Relaxed surfaces of Co3Al2Si (P-3m1)

Miller indices refer to the conventional cell with roughly a = 4.0 Å, c = 4.9 Å. A slab's termination, or an adsorbate's site, needn't be the most stable one. Unless it was free, the lattice is the bulk crystal's, which may come from another functional.

A (01-12) slab (12 Al, 18 Co and 6 Si atoms, net moment 9.9 μB), relaxed in r2SCAN:
36
Lattice="3.9571 0 0 0 8.3998 0 0 0 24.003" pbc="T T F"
Al 1.979 8.384 6.923
Al 1.979 2.794 6.976
Co 0 4.29 7.044
Co 0 1.35 7.108
Si 1.979 5.614 7.139
Co 0 6.964 7.135
Si 0 0.004 8.999
Al 0 2.809 8.969
Co 1.979 7.052 9.033
Co 1.979 1.373 9.086
Co 1.979 4.176 9.074
Al 0 5.587 9.059
Co 0 1.425 10.964
Si 1.979 2.792 11.013
Co 0 4.166 11.047
Al 1.979 5.61 11.004
Co 0 6.999 11.014
Al 1.979 8.389 11.035
Al 0 0 12.968
Co 1.979 1.39 12.989
Al 0 2.779 12.999
Co 1.979 4.223 12.956
Si 0 5.597 12.99
Co 1.979 6.964 13.039
Al 1.979 2.801 14.944
Co 0 4.212 14.929
Co 0 7.016 14.917
Co 0 1.337 14.97
Al 1.979 5.58 15.034
Si 1.979 8.385 15.004
Co 1.979 1.425 16.868
Si 0 2.774 16.864
Co 1.979 7.039 16.895
Co 1.979 4.099 16.959
Al 0 5.594 17.027
Al 0 0.004 17.08

A (11-20) slab (12 Al, 18 Co and 6 Si atoms, net moment 10.5 μB), relaxed in r2SCAN:
36
Lattice="4.856 0 0 0 6.8539 0 0 0 23.9128" pbc="T T F"
Al 1.639 2.308 6.927
Al 3.217 4.546 6.927
Co 2.428 0 6.98
Si 0 0 7.092
Co 4.1 2.241 7.071
Co 0.756 4.613 7.071
Al 3.207 1.136 8.97
Co 0.768 1.153 9.038
Si 0 3.427 8.953
Co 2.428 3.427 8.999
Al 1.648 5.718 8.97
Co 4.088 5.701 9.038
Si 0 0 10.973
Co 2.428 0 10.96
Al 1.642 2.29 10.975
Co 4.091 2.289 10.969
Co 0.765 4.565 10.969
Al 3.214 4.564 10.975
Co 0.765 1.138 12.943
Al 3.214 1.137 12.938
Si 0 3.427 12.94
Al 1.642 5.717 12.938
Co 4.091 5.716 12.943
Co 2.428 3.427 12.953
Co 2.428 0 14.914
Al 1.648 2.291 14.943
Co 4.088 2.274 14.875
Co 0.768 4.58 14.875
Al 3.207 4.563 14.943
Si 0 0 14.96
Co 0.756 1.186 16.842
Si 0 3.427 16.82
Co 4.1 5.668 16.842
Co 2.428 3.427 16.933
Al 3.217 1.119 16.986
Al 1.639 5.735 16.986

A (10-10) slab (12 Al, 18 Co and 6 Si atoms, net moment 11.5 μB), relaxed in r2SCAN:
36
Lattice="4.856 0 0 0 7.9143 0 0 0 24.3009" pbc="T T F"
Co 2.397 0.002 7.01
Si 4.84 0.001 7.187
Al 3.209 2.004 8.092
Al 3.215 5.91 8.084
Co 0.747 1.933 8.226
Co 0.75 5.981 8.221
Al 1.648 3.956 9.217
Al 1.657 0 9.311
Co 4.109 3.953 9.308
Co 4.091 0.002 9.407
Si 0.007 1.981 10.444
Co 2.443 1.988 10.445
Si 0.012 5.932 10.433
Co 2.45 5.925 10.426
Co 0.771 0.009 11.61
Al 3.208 0.003 11.614
Co 0.777 3.948 11.571
Al 3.224 3.954 11.561
Al 1.632 1.981 12.74
Co 4.079 1.987 12.73
Al 1.648 5.932 12.687
Co 4.085 5.926 12.691
Co 2.406 0.011 13.875
Si 4.844 0.004 13.868
Co 2.413 3.947 13.856
Si 4.849 3.955 13.857
Co 0.765 5.934 14.894
Co 0.747 1.982 14.993
Al 3.199 5.935 14.99
Al 3.208 1.98 15.084
Co 4.109 4.003 16.074
Co 4.106 7.869 16.079
Al 1.641 0.026 16.217
Al 1.647 3.931 16.209
Si 0.016 5.934 17.114
Co 2.459 5.933 17.291

A (0001) slab (6 Al, 9 Co and 3 Si atoms, net moment 3.5 μB), relaxed in r2SCAN with the first 6 atoms held:
18
Lattice="3.9571 0 0 -1.9786 3.427 0 0 0 27.7111" pbc="T T F"
Co 1.979 1.142 11.866
Si 0 0 12.628
Co 0 2.285 13.39
Al 1.979 1.142 14.267
Co 0 0 15.056
Al 0 2.285 15.845
Co 1.979 1.142 7.142
Si 0 0 7.812
Co 0 2.285 8.494
Al 1.979 1.142 9.444
Co 0 0 10.196
Al 0 2.285 10.981
Co 1.979 1.142 16.731
Si 0 0 17.468
Co 0 2.285 18.202
Al 1.979 1.142 19.258
Co 0 0 19.731
Al 0 2.285 20.684
